Relaxed point defects in Cd2ZnCaTe4 (I-4)

Each is one defect in a periodic cell, named by the atoms that it adds and removes. Nearby atoms may have rearranged, and its site needn't be the most stable one. Unless it was free, the lattice is the bulk crystal's, which may come from another functional.

Ca in place of one Te atom (Ca7Cd12Te23Zn6, charge -2), relaxed in r2SCAN:
48
Lattice="3.2768 -9.8303 -6.6274 3.2768 9.8303 -6.6274 9.8303 -3.2768 6.6274" pbc="T T T"
Ca 9.807 -0.14 -10.091
Cd 6.645 -3.264 -9.933
Te 5.123 -4.911 -8.16
Te 4.985 1.761 -8.218
Te 8.037 -1.582 -8.056
Cd 9.893 -3.418 -6.82
Zn 12.977 -0.153 -6.772
Zn 6.627 -6.588 -6.7
Cd 16.316 -3.215 -6.529
Cd 3.425 3.409 -6.497
Zn 6.346 0.527 -6.05
Ca 9.287 0.672 -6.124
Cd 8.974 3.78 -6.016
Te 4.709 -1.535 -5.159
Te 11.306 -1.492 -5.165
Te 4.932 -7.971 -5.115
Te 8.189 -5.076 -5.144
Te 14.709 -4.997 -4.96
Te 5.164 5.043 -4.925
Ca 6.956 2.661 -3.821
Ca 6.685 -3.03 -3.427
Cd 9.748 -6.567 -3.29
Cd 3.231 -6.461 -3.342
Ca 12.953 -3.157 -3.254
Ca 13.175 3.188 -3.263
Cd 9.894 6.343 -3.315
Cd 3.283 -0.041 -3.219
Cd 9.253 0.636 -3.012
Te 4.68 -4.595 -1.805
Te 8.299 4.666 -1.664
Te 11.285 -11.541 -1.571
Te 8.22 -8.28 -1.567
Te 4.9 1.656 -1.598
Te 11.262 -4.961 -1.502
Te 8.479 -1.684 -1.375
Te 1.708 -1.573 -1.409
Te 11.423 1.701 -1.306
Cd 13.005 -6.67 0.011
Zn 3.249 -3.253 -0.032
Cd 6.607 -0.039 0
Zn 9.868 3.341 0.05
Zn 9.924 -3.272 0.158
Te 11.323 -8.491 1.398
Te 8.339 -4.825 1.539
Te 5.016 -1.913 1.492
Te 11.589 -1.739 1.583
Te 8.186 1.831 1.564
Ca 9.84 -0.005 3.32

Ca in place of one Te atom (Ca7Cd12Te23Zn6, charge +3, atomic moments summing to 0.3 μB), relaxed in r2SCAN:
48
Lattice="3.2768 -9.8303 -6.6274 3.2768 9.8303 -6.6274 9.8303 -3.2768 6.6274" pbc="T T T"
Cd 6.462 -3.395 -10.074
Te 5.093 -4.877 -8.141
Te 8.008 -1.597 -8.149
Te 5.131 1.727 -8.064
Zn 5.869 -0.505 -7.054
Zn 6.582 -6.546 -6.713
Cd 9.745 -3.407 -6.574
Cd 16.324 -3.306 -6.624
Zn 6.542 6.6 -6.569
Zn 13.099 -0.024 -6.532
Cd 3.298 3.363 -6.476
Ca 9.273 0.522 -6.302
Te 4.922 -8.027 -5.248
Te 8.061 -5.075 -5.055
Te 4.697 -1.555 -5.066
Te 14.69 -4.981 -5.002
Te 11.269 -1.38 -5.032
Te 5.066 5.036 -4.998
Ca 6.553 -9.835 -3.53
Cd 3.379 -6.635 -3.4
Cd 9.858 -6.437 -3.384
Ca 6.81 3.068 -3.382
Ca 6.449 -3.229 -3.272
Ca 13.023 -3.159 -3.216
Cd 3.197 0.084 -3.231
Ca 13.15 3.259 -3.241
Cd 9.746 6.602 -3.207
Cd 9.726 0.199 -2.993
Te 4.827 1.677 -1.564
Te 8.26 -8.186 -1.468
Te 4.698 -4.988 -1.451
Te 11.252 -4.923 -1.467
Te 8.316 -1.655 -1.456
Te 1.807 -1.625 -1.455
Te 8.303 4.897 -1.466
Te 11.223 -11.458 -1.432
Te 11.336 1.755 -1.342
Cd 7.08 -5.841 -0.346
Cd 12.988 -6.682 -0.028
Cd 6.551 0.045 0.029
Zn 9.917 -3.177 0.05
Zn 9.786 3.351 0.139
Te 4.98 -1.838 1.487
Te 11.435 -8.421 1.591
Te 11.49 -1.713 1.562
Te 8.166 1.812 1.575
Te 8.34 -4.571 1.709
Ca 9.778 -0.002 3.397

Ca in place of one Te atom (Ca7Cd12Te23Zn6, charge +1, atomic moments summing to 0.4 μB), relaxed in r2SCAN:
48
Lattice="3.2768 -9.8303 -6.6274 3.2768 9.8303 -6.6274 9.8303 -3.2768 6.6274" pbc="T T T"
Cd 6.496 -3.382 -10.055
Te 5.095 -4.911 -8.157
Te 8.03 -1.641 -8.149
Te 5.177 1.733 -8.04
Zn 5.909 -0.514 -7.035
Zn 6.654 -6.565 -6.75
Cd 9.893 -3.418 -6.571
Cd 16.321 -3.235 -6.6
Zn 12.995 -0.041 -6.622
Zn 6.492 6.618 -6.607
Cd 3.292 3.372 -6.457
Cd 9.587 3.648 -6.299
Ca 9.26 0.504 -6.238
Te 4.962 -7.987 -5.213
Te 8.145 -5.091 -5.098
Te 14.698 -4.959 -4.983
Te 4.773 -1.62 -5.038
Te 11.288 -1.403 -5.03
Te 5.088 5.03 -4.983
Ca 7.027 2.985 -3.644
Ca 6.595 -9.815 -3.471
Cd 3.375 -6.527 -3.395
Cd 9.808 -6.522 -3.299
Ca 6.66 -3.216 -3.238
Ca 13.022 -3.107 -3.203
Cd 3.292 0.087 -3.207
Ca 13.107 3.253 -3.218
Cd 9.822 6.562 -3.246
Cd 9.25 0.634 -3.128
Te 4.671 -4.785 -1.577
Te 4.959 1.735 -1.64
Te 11.245 -11.427 -1.477
Te 11.293 -4.938 -1.478
Te 1.772 -1.559 -1.461
Te 8.337 4.835 -1.546
Te 8.204 -8.132 -1.427
Te 8.45 -1.6 -1.437
Te 11.328 1.674 -1.354
Cd 12.994 -6.705 -0.002
Cd 6.588 0.007 -0.001
Zn 9.885 -3.239 0.052
Zn 9.856 3.334 0.093
Te 4.965 -1.834 1.489
Te 11.367 -8.437 1.556
Te 8.297 -4.659 1.638
Te 11.532 -1.789 1.565
Te 8.172 1.835 1.569
Ca 9.805 -0.015 3.321

Ca in place of one Te atom (Ca7Cd12Te23Zn6, charge -1, atomic moments summing to 0.4 μB), relaxed in r2SCAN:
48
Lattice="3.2768 -9.8303 -6.6274 3.2768 9.8303 -6.6274 9.8303 -3.2768 6.6274" pbc="T T T"
Cd 6.638 -3.285 -9.973
Te 5.142 -4.879 -8.147
Te 8.047 -1.564 -8.051
Te 5.098 1.78 -8.132
Zn 6.639 -6.564 -6.694
Cd 9.923 -3.415 -6.727
Zn 12.999 -0.106 -6.734
Cd 16.304 -3.205 -6.553
Cd 3.344 3.413 -6.52
Zn 6.346 0.105 -6.429
Ca 9.384 0.683 -6.142
Cd 8.886 3.758 -6.132
Te 4.925 -7.955 -5.145
Te 8.207 -5.078 -5.118
Te 4.76 -1.514 -5.08
Te 11.341 -1.477 -5.103
Te 14.718 -5.021 -5.002
Te 5.136 5.031 -4.979
Ca 6.954 2.706 -3.8
Ca 6.54 -9.892 -3.46
Cd 3.281 -6.435 -3.363
Ca 6.761 -3.035 -3.378
Cd 9.819 -6.531 -3.275
Ca 13.111 3.219 -3.253
Cd 9.874 6.372 -3.316
Ca 13.055 -3.152 -3.228
Cd 3.284 0.038 -3.177
Cd 9.106 0.437 -3.062
Te 4.665 -4.536 -1.828
Te 8.288 4.693 -1.653
Te 11.257 -11.522 -1.557
Te 8.26 -8.236 -1.556
Te 4.931 1.69 -1.573
Te 11.305 -4.914 -1.472
Te 1.696 -1.55 -1.441
Te 11.319 1.615 -1.412
Te 8.441 -1.709 -1.262
Cd 13.042 -6.643 0.002
Zn 3.221 -3.216 -0.048
Zn 9.863 3.301 0.015
Cd 6.574 -0.023 0.071
Zn 9.909 -3.322 0.223
Te 11.344 -8.433 1.438
Te 8.238 -4.866 1.514
Te 4.957 -1.901 1.518
Te 11.574 -1.747 1.595
Te 8.207 1.83 1.578
Ca 9.843 0 3.355

Cd in place of one Te atom (Ca6Cd13Te23Zn6, charge +4), relaxed in r2SCAN:
48
Lattice="3.2768 -9.8303 -6.6274 3.2768 9.8303 -6.6274 9.8303 -3.2768 6.6274" pbc="T T T"
Cd 6.382 -3.489 -10.273
Te 4.976 1.717 -8.222
Te 5.18 -4.746 -8.111
Te 7.986 -1.596 -8.137
Zn 5.945 -0.33 -7.045
Cd 9.85 -0.052 -6.849
Zn 6.565 -6.542 -6.711
Cd 9.691 -3.469 -6.501
Cd 3.252 3.315 -6.543
Te 4.848 -7.967 -5.29
Te 5.027 5.062 -5.176
Te 14.699 -4.99 -5.128
Te 4.743 -1.421 -5.097
Te 8.009 -5.096 -5.003
Te 11.355 -1.399 -4.952
Ca 6.508 -9.682 -3.536
Cd 3.364 -6.622 -3.363
Cd 9.923 -6.37 -3.443
Ca 6.37 -3.204 -3.311
Cd 3.166 0.114 -3.276
Ca 13.005 -3.392 -3.238
Ca 13.141 3.238 -3.236
Ca 6.53 3.345 -3.226
Cd 9.702 6.67 -3.214
Cd 10.147 -0.343 -2.612
Te 4.698 -4.977 -1.462
Te 1.809 -1.605 -1.514
Te 4.773 1.637 -1.51
Te 11.215 -11.428 -1.443
Te 8.347 -8.134 -1.401
Te 11.15 -4.922 -1.394
Te 8.19 -1.75 -1.359
Te 11.289 1.771 -1.361
Te 8.302 4.971 -1.418
Cd 7.011 -5.874 -0.287
Cd 13.042 -6.559 -0.023
Zn 3.301 -3.179 -0.032
Zn 10.003 -9.778 0.146
Cd 6.509 0.055 0.107
Zn 9.72 3.334 0.13
Zn 9.81 -3.203 0.187
Te 4.884 -1.789 1.533
Te 11.541 -8.318 1.608
Te 11.421 -1.671 1.577
Te 8.184 1.786 1.608
Te 8.253 -4.616 1.795
Ca 9.839 0.069 3.501
Cd 9.793 -3.284 6.55

Cd in place of one Te atom (Ca6Cd13Te23Zn6, charge -2), relaxed in r2SCAN:
48
Lattice="3.2768 -9.8303 -6.6274 3.2768 9.8303 -6.6274 9.8303 -3.2768 6.6274" pbc="T T T"
Cd 6.523 0.033 -13.178
Cd 6.539 -3.409 -10.06
Ca 9.816 0.038 -9.84
Te 7.915 -1.743 -8.29
Te 5.079 1.563 -8.26
Te 5.043 -5.025 -8.23
Cd 9.812 -3.276 -6.798
Zn 6.631 -6.604 -6.74
Zn 12.911 0.031 -6.692
Cd 3.484 3.226 -6.596
Zn 6.563 -0.055 -6.524
Cd 9.551 3.271 -6.246
Cd 8.618 0.846 -5.341
Te 8.199 -5.062 -5.192
Te 4.782 -1.607 -5.172
Te 11.013 -1.164 -5.23
Te 4.976 -8.001 -5.127
Te 5.114 4.981 -5.051
Te 14.662 -4.957 -4.983
Ca 7.011 2.911 -3.721
Ca 12.837 -2.948 -3.491
Ca 6.669 -3.148 -3.367
Cd 3.315 -6.501 -3.293
Cd 9.833 -6.516 -3.343
Cd 3.353 -0.048 -3.261
Ca 13.146 3.225 -3.284
Cd 9.858 6.51 -3.303
Cd 9.141 0.741 -2.647
Te 11.379 -4.857 -1.591
Te 4.81 -4.789 -1.594
Te 4.938 1.677 -1.649
Te 8.329 4.81 -1.601
Te 11.231 -11.468 -1.455
Te 8.318 -8.016 -1.519
Te 1.776 -1.599 -1.451
Te 8.428 -1.732 -1.333
Te 11.493 1.684 -1.285
Cd 13.028 -6.667 -0.066
Zn 3.308 -3.271 -0.018
Cd 6.555 -0.038 0.018
Zn 9.896 3.361 0.035
Zn 9.962 -3.322 0.11
Te 11.4 -8.453 1.475
Te 8.21 1.833 1.493
Te 8.3 -4.735 1.583
Te 4.894 -1.779 1.58
Te 11.607 -1.796 1.559
Ca 9.751 -0.102 3.25

Cd in place of one Te atom (Ca6Cd13Te23Zn6, charge -4), loosely relaxed in r2SCAN:
48
Lattice="3.2768 -9.8303 -6.6274 3.2768 9.8303 -6.6274 9.8303 -3.2768 6.6274" pbc="T T T"
Cd 6.494 0.012 -13.121
Cd 6.718 -3.481 -9.893
Ca 9.701 0.011 -9.541
Te 5.019 1.703 -8.322
Te 5.038 -5.106 -8.17
Te 7.923 -1.843 -7.99
Cd 9.88 -3.44 -6.733
Zn 12.944 -0.162 -6.662
Cd 3.454 3.38 -6.655
Zn 6.613 -6.676 -6.644
Cd 8.671 1.2 -6.313
Zn 6.052 0.805 -5.804
Cd 8.98 4.005 -5.831
Te 4.7 -1.555 -5.195
Te 8.246 -5.217 -5.087
Te 11.267 -1.507 -5.105
Te 4.971 -8.074 -5.012
Te 14.808 -5.188 -5
Te 5.179 4.964 -5.035
Ca 7.01 2.751 -3.725
Ca 6.757 -3.023 -3.543
Cd 9.358 0.534 -3.536
Ca 13.078 -3.228 -3.431
Cd 9.74 6.381 -3.389
Cd 3.313 -0.037 -3.263
Cd 9.911 -6.683 -3.248
Cd 3.369 -6.434 -3.25
Te 4.774 -4.487 -1.768
Te 11.387 -4.888 -1.552
Te 4.895 1.644 -1.591
Te 8.346 4.682 -1.594
Te 11.214 -11.62 -1.478
Te 8.478 -1.588 -1.487
Te 11.406 1.601 -1.526
Te 8.389 -8.155 -1.391
Te 1.715 -1.569 -1.447
Cd 13 -6.737 -0.009
Zn 3.281 -3.189 0.003
Zn 9.971 -3.185 0.024
Cd 6.571 -0.079 0.005
Zn 9.979 3.246 -0.049
Te 11.392 -8.532 1.482
Te 8.386 -4.634 1.536
Te 11.627 -1.697 1.527
Te 8.271 1.772 1.486
Te 4.837 -1.705 1.642
Ca 9.89 -6.587 3.281
Ca 9.726 -0.158 3.312

Cd in place of one Te atom (Ca6Cd13Te23Zn6, charge +1, atomic moments summing to 0.4 μB), relaxed in r2SCAN:
48
Lattice="3.2768 -9.8303 -6.6274 3.2768 9.8303 -6.6274 9.8303 -3.2768 6.6274" pbc="T T T"
Cd 6.576 -3.292 -9.97
Te 5.048 1.736 -8.16
Te 5.117 -4.881 -8.144
Te 8.034 -1.567 -8.12
Zn 6.051 -0.327 -6.993
Zn 6.632 -6.54 -6.707
Cd 9.812 -3.339 -6.636
Cd 16.346 -3.276 -6.605
Zn 6.505 6.565 -6.557
Cd 3.274 3.313 -6.469
Cd 8.879 1.034 -5.548
Te 4.953 -8.001 -5.203
Te 11.212 -1.267 -5.164
Te 8.205 -5.095 -5.111
Te 4.829 -1.489 -5.053
Te 14.711 -5.028 -5.036
Te 5.053 4.981 -4.97
Ca 6.937 2.941 -3.554
Cd 3.364 -6.536 -3.381
Ca 12.983 -3.084 -3.411
Ca 6.56 -9.737 -3.324
Cd 9.929 -6.491 -3.328
Ca 6.597 -3.261 -3.334
Ca 13.12 3.254 -3.277
Cd 9.786 6.552 -3.288
Cd 3.246 0.062 -3.207
Cd 9.6 0.07 -2.976
Te 8.423 -8.117 -1.555
Te 4.7 -4.829 -1.554
Te 4.89 1.708 -1.607
Te 8.298 4.848 -1.561
Te 11.246 -11.483 -1.477
Te 11.367 -4.847 -1.513
Te 1.785 -1.631 -1.461
Te 11.333 1.659 -1.411
Te 8.284 -1.745 -1.334
Cd 6.568 -6.417 -0.144
Zn 9.804 -9.809 -0.005
Cd 13.072 -6.595 -0.017
Zn 9.822 3.328 0.041
Zn 9.866 -3.344 0.102
Cd 6.502 0.025 0.062
Te 11.452 -8.377 1.518
Te 8.211 1.809 1.517
Te 8.168 -4.782 1.573
Te 4.876 -1.795 1.555
Te 11.455 -1.799 1.588
Ca 9.797 0.013 3.376

Cd in place of one Te atom (Ca6Cd13Te23Zn6, charge +3, atomic moments summing to 0.4 μB), relaxed in r2SCAN:
48
Lattice="3.2768 -9.8303 -6.6274 3.2768 9.8303 -6.6274 9.8303 -3.2768 6.6274" pbc="T T T"
Cd 6.475 -3.335 -10.054
Te 4.981 1.72 -8.194
Te 5.13 -4.812 -8.104
Te 8.029 -1.538 -8.085
Zn 5.975 -0.318 -7.002
Zn 6.576 -6.544 -6.693
Cd 9.718 -3.433 -6.592
Cd 3.272 3.321 -6.481
Cd 9.29 0.595 -6.406
Te 4.924 -8.019 -5.215
Te 14.712 -5.01 -5.084
Te 4.792 -1.456 -5.051
Te 11.231 -1.312 -5.146
Te 5.007 5.079 -5.052
Te 8.089 -5.101 -5.047
Ca 6.553 -9.804 -3.449
Cd 3.352 -6.611 -3.381
Ca 12.976 -3.216 -3.382
Ca 6.72 3.168 -3.434
Cd 9.863 -6.443 -3.329
Ca 6.459 -3.261 -3.297
Ca 13.155 3.254 -3.256
Cd 3.204 0.102 -3.245
Cd 9.745 6.622 -3.23
Cd 10.173 -0.319 -2.722
Te 4.827 1.708 -1.575
Te 11.246 -11.459 -1.451
Te 8.325 -8.198 -1.473
Te 4.682 -4.962 -1.478
Te 11.265 -4.866 -1.467
Te 1.814 -1.61 -1.485
Te 8.297 4.899 -1.491
Te 8.24 -1.709 -1.387
Te 11.33 1.745 -1.363
Cd 6.826 -6.141 -0.184
Cd 13.054 -6.555 -0.008
Zn 3.268 -3.226 0.015
Cd 13.087 6.55 -0.017
Zn 9.91 -9.797 0.063
Zn 9.829 -3.265 0.116
Cd 6.507 0.083 0.065
Zn 9.748 3.329 0.123
Te 4.933 -1.814 1.498
Te 11.496 -8.357 1.557
Te 11.428 -1.736 1.57
Te 8.166 1.81 1.597
Te 8.223 -4.685 1.695
Ca 9.823 0.043 3.432

Zn in place of one Te atom (Ca6Cd12Te23Zn7, charge +2), relaxed in r2SCAN:
48
Lattice="3.2768 -9.8303 -6.6274 3.2768 9.8303 -6.6274 9.8303 -3.2768 6.6274" pbc="T T T"
Cd 6.528 -3.291 -9.959
Te 5.012 1.711 -8.18
Te 5.09 -4.878 -8.136
Te 8.024 -1.572 -8.122
Zn 6.12 -0.257 -6.931
Zn 6.593 -6.54 -6.702
Cd 9.718 -3.403 -6.648
Cd 16.348 -3.283 -6.619
Zn 6.532 6.606 -6.565
Cd 3.295 3.334 -6.485
Zn 8.735 0.885 -5.729
Te 4.947 -8.028 -5.205
Te 11.208 -1.315 -5.203
Te 8.144 -5.117 -5.07
Te 14.715 -5.055 -5.087
Te 4.831 -1.462 -5.061
Te 5.024 5.05 -5.004
Ca 6.836 3.01 -3.612
Ca 6.554 -9.789 -3.364
Cd 3.37 -6.606 -3.365
Ca 12.997 -3.17 -3.436
Cd 9.849 -6.515 -3.283
Ca 6.499 -3.292 -3.315
Cd 3.24 0.082 -3.236
Cd 9.741 6.605 -3.239
Cd 10.142 -0.269 -2.845
Te 4.87 1.741 -1.626
Te 8.252 4.842 -1.575
Te 8.333 -8.175 -1.473
Te 4.696 -4.937 -1.463
Te 11.315 -4.86 -1.514
Te 1.812 -1.613 -1.476
Te 11.224 -11.465 -1.433
Te 8.269 -1.689 -1.425
Te 11.339 1.729 -1.399
Cd 6.82 -6.208 -0.194
Cd 13.07 -6.563 -0.023
Cd 6.51 0.088 0.031
Zn 9.847 -9.776 0.067
Zn 9.865 -3.273 0.062
Zn 9.737 3.337 0.066
Te 4.929 -1.777 1.512
Te 11.5 -8.367 1.552
Te 8.226 -4.674 1.65
Te 11.458 -1.762 1.553
Te 8.174 1.813 1.566
Ca 9.879 -6.559 3.349
Ca 9.785 -0.004 3.385

Zn in place of one Te atom (Ca6Cd12Te23Zn7, charge +4), relaxed in r2SCAN:
48
Lattice="3.2768 -9.8303 -6.6274 3.2768 9.8303 -6.6274 9.8303 -3.2768 6.6274" pbc="T T T"
Cd 6.425 -3.459 -10.242
Te 4.962 1.695 -8.243
Te 5.215 -4.739 -8.103
Te 8.08 -1.552 -8.032
Zn 5.963 -0.314 -7.026
Zn 10.004 -0.222 -6.972
Zn 6.576 -6.565 -6.717
Cd 9.717 -3.52 -6.481
Cd 3.276 3.289 -6.528
Te 4.836 -7.956 -5.294
Te 5.036 5.058 -5.162
Te 14.718 -4.975 -5.092
Te 4.749 -1.435 -5.097
Te 8.018 -5.136 -4.988
Te 11.29 -1.334 -5.017
Ca 6.451 -9.724 -3.551
Cd 3.333 -6.612 -3.375
Cd 9.928 -6.425 -3.433
Ca 12.941 -3.352 -3.288
Ca 6.401 -3.204 -3.314
Cd 3.166 0.105 -3.283
Ca 13.138 3.268 -3.268
Ca 6.543 3.362 -3.195
Cd 9.715 6.661 -3.234
Cd 10.141 -0.271 -2.637
Te 11.246 -11.442 -1.481
Te 4.683 -4.962 -1.494
Te 1.807 -1.61 -1.514
Te 4.782 1.623 -1.52
Te 8.253 -8.252 -1.393
Te 11.151 -4.953 -1.406
Te 8.218 -1.724 -1.386
Te 8.351 4.961 -1.402
Te 11.347 1.778 -1.345
Cd 6.944 -5.966 -0.307
Cd 13.053 -6.576 -0.02
Zn 3.3 -3.185 -0.032
Zn 10.001 -9.818 0.105
Cd 6.52 0.045 0.1
Zn 9.799 -3.226 0.154
Zn 9.769 3.319 0.156
Te 4.891 -1.794 1.524
Te 11.506 -8.331 1.579
Te 11.413 -1.698 1.561
Te 8.207 1.762 1.604
Te 8.209 -4.642 1.726
Ca 9.884 0.069 3.499
Cd 9.798 -3.286 6.551

Zn in place of one Te atom (Ca6Cd12Te23Zn7, charge -2), relaxed in r2SCAN:
48
Lattice="3.2768 -9.8303 -6.6274 3.2768 9.8303 -6.6274 9.8303 -3.2768 6.6274" pbc="T T T"
Cd 6.531 0.015 -13.192
Cd 6.557 -3.393 -10.044
Ca 9.831 0.029 -9.863
Te 7.944 -1.727 -8.273
Te 5.058 -5.011 -8.219
Te 5.088 1.547 -8.237
Cd 9.827 -3.279 -6.793
Zn 6.645 -6.604 -6.74
Zn 12.917 0.03 -6.679
Cd 3.455 3.219 -6.61
Zn 6.684 0.005 -6.47
Cd 9.555 3.129 -6.259
Zn 8.576 0.903 -5.321
Te 8.217 -5.072 -5.188
Te 4.848 -1.579 -5.162
Te 10.982 -1.128 -5.227
Te 4.975 -8.005 -5.139
Te 14.665 -4.979 -5.002
Te 5.098 4.958 -5.046
Ca 7.03 2.862 -3.757
Ca 12.849 -2.935 -3.511
Cd 3.301 -6.518 -3.292
Cd 9.861 -6.518 -3.341
Ca 6.647 -3.208 -3.344
Cd 3.363 -0.052 -3.273
Ca 13.133 3.226 -3.296
Cd 9.857 6.492 -3.316
Cd 9.219 0.625 -2.844
Te 4.951 1.677 -1.66
Te 4.81 -4.849 -1.56
Te 11.393 -4.848 -1.592
Te 8.318 4.787 -1.62
Te 11.225 -11.485 -1.457
Te 8.338 -8.035 -1.536
Te 1.786 -1.619 -1.468
Te 8.419 -1.729 -1.361
Te 11.457 1.65 -1.334
Cd 13.066 -6.63 -0.048
Zn 3.301 -3.302 -0.02
Cd 6.561 -0.04 0.008
Zn 9.893 3.335 0.011
Zn 9.928 -3.337 0.099
Te 11.418 -8.437 1.468
Te 8.26 -4.773 1.547
Te 8.224 1.816 1.495
Te 4.898 -1.796 1.56
Te 11.584 -1.813 1.557
Ca 9.766 -0.104 3.276

Zn in place of one Te atom (Ca6Cd12Te23Zn7, charge +3, atomic moments summing to 0.4 μB), relaxed in r2SCAN:
48
Lattice="3.2768 -9.8303 -6.6274 3.2768 9.8303 -6.6274 9.8303 -3.2768 6.6274" pbc="T T T"
Cd 6.487 -3.317 -10.049
Te 4.892 1.721 -8.225
Te 5.172 -4.781 -8.089
Te 8.077 -1.371 -8.004
Zn 5.887 -0.301 -7.022
Zn 6.606 -6.544 -6.692
Zn 9.573 0.512 -6.677
Cd 9.696 -3.364 -6.581
Zn 6.555 6.553 -6.618
Cd 3.243 3.294 -6.433
Te 4.912 -7.99 -5.231
Te 11.176 -1.185 -5.18
Te 8.109 -5.086 -5.052
Te 14.722 -4.985 -5.057
Te 4.8 -1.478 -5.039
Te 5.003 5.066 -5.032
Ca 6.556 -9.826 -3.536
Ca 12.897 -3.181 -3.456
Cd 3.332 -6.616 -3.366
Cd 9.916 -6.429 -3.378
Ca 6.716 3.23 -3.36
Ca 6.447 -3.307 -3.254
Cd 9.792 6.556 -3.273
Cd 3.204 0.075 -3.242
Cd 10.198 -0.279 -2.681
Te 8.393 -8.266 -1.585
Te 4.834 1.688 -1.573
Te 11.27 -11.505 -1.481
Te 11.28 -4.869 -1.486
Te 1.831 -1.642 -1.476
Te 4.69 -5.039 -1.445
Te 8.263 -1.716 -1.401
Te 8.304 4.949 -1.443
Te 11.366 1.778 -1.332
Cd 6.683 -6.463 -0.081
Zn 9.944 -9.809 0.009
Cd 13.049 -6.556 -0.004
Zn 9.793 -3.322 0.108
Cd 6.523 0.058 0.058
Zn 9.762 3.344 0.134
Te 11.494 -8.37 1.536
Te 4.964 -1.863 1.475
Te 8.172 -4.81 1.614
Te 11.392 -1.787 1.588
Te 8.2 1.784 1.582
Ca 9.895 -6.572 3.353
Ca 9.859 0.05 3.461
Cd 9.831 -3.294 6.605

Zn in place of one Te atom (Ca6Cd12Te23Zn7, charge -1, atomic moments summing to 0.5 μB), relaxed in r2SCAN:
48
Lattice="3.2768 -9.8303 -6.6274 3.2768 9.8303 -6.6274 9.8303 -3.2768 6.6274" pbc="T T T"
Cd 6.541 -0.002 -13.205
Cd 6.534 -3.38 -10.026
Te 7.983 -1.716 -8.287
Te 5.051 -4.979 -8.202
Te 5.062 1.564 -8.241
Cd 9.831 -3.289 -6.775
Zn 6.634 -6.562 -6.727
Cd 3.306 -3.279 -6.652
Zn 12.966 0.007 -6.65
Zn 6.711 0.071 -6.658
Zn 6.534 6.502 -6.589
Cd 9.668 3.13 -6.522
Cd 3.418 3.185 -6.546
Zn 8.634 0.883 -5.355
Te 4.963 -7.999 -5.16
Te 8.201 -5.047 -5.166
Te 4.97 -1.48 -5.161
Te 11.008 -1.131 -5.223
Te 14.674 -4.967 -4.988
Te 5.075 4.93 -4.993
Ca 6.986 2.847 -3.664
Ca 12.831 -2.967 -3.495
Ca 6.558 -9.813 -3.306
Cd 3.275 -6.542 -3.336
Cd 9.864 -6.479 -3.345
Ca 6.608 -3.24 -3.291
Cd 3.361 -0.057 -3.273
Ca 13.122 3.227 -3.284
Cd 9.823 6.483 -3.3
Cd 9.334 0.659 -2.872
Te 8.359 -8.093 -1.564
Te 11.378 -4.853 -1.559
Te 4.911 1.678 -1.629
Te 8.31 4.774 -1.592
Te 11.226 -11.504 -1.463
Te 4.754 -4.912 -1.521
Te 1.806 -1.647 -1.466
Te 8.413 -1.679 -1.4
Te 11.473 1.669 -1.279
Cd 6.554 -0.03 0.013
Zn 9.858 -3.35 0.072
Zn 9.883 3.345 0.058
Te 11.446 -8.38 1.459
Te 8.181 -4.834 1.535
Te 4.908 -1.827 1.54
Te 8.204 1.817 1.518
Te 11.524 -1.866 1.571
Ca 9.766 -0.088 3.295
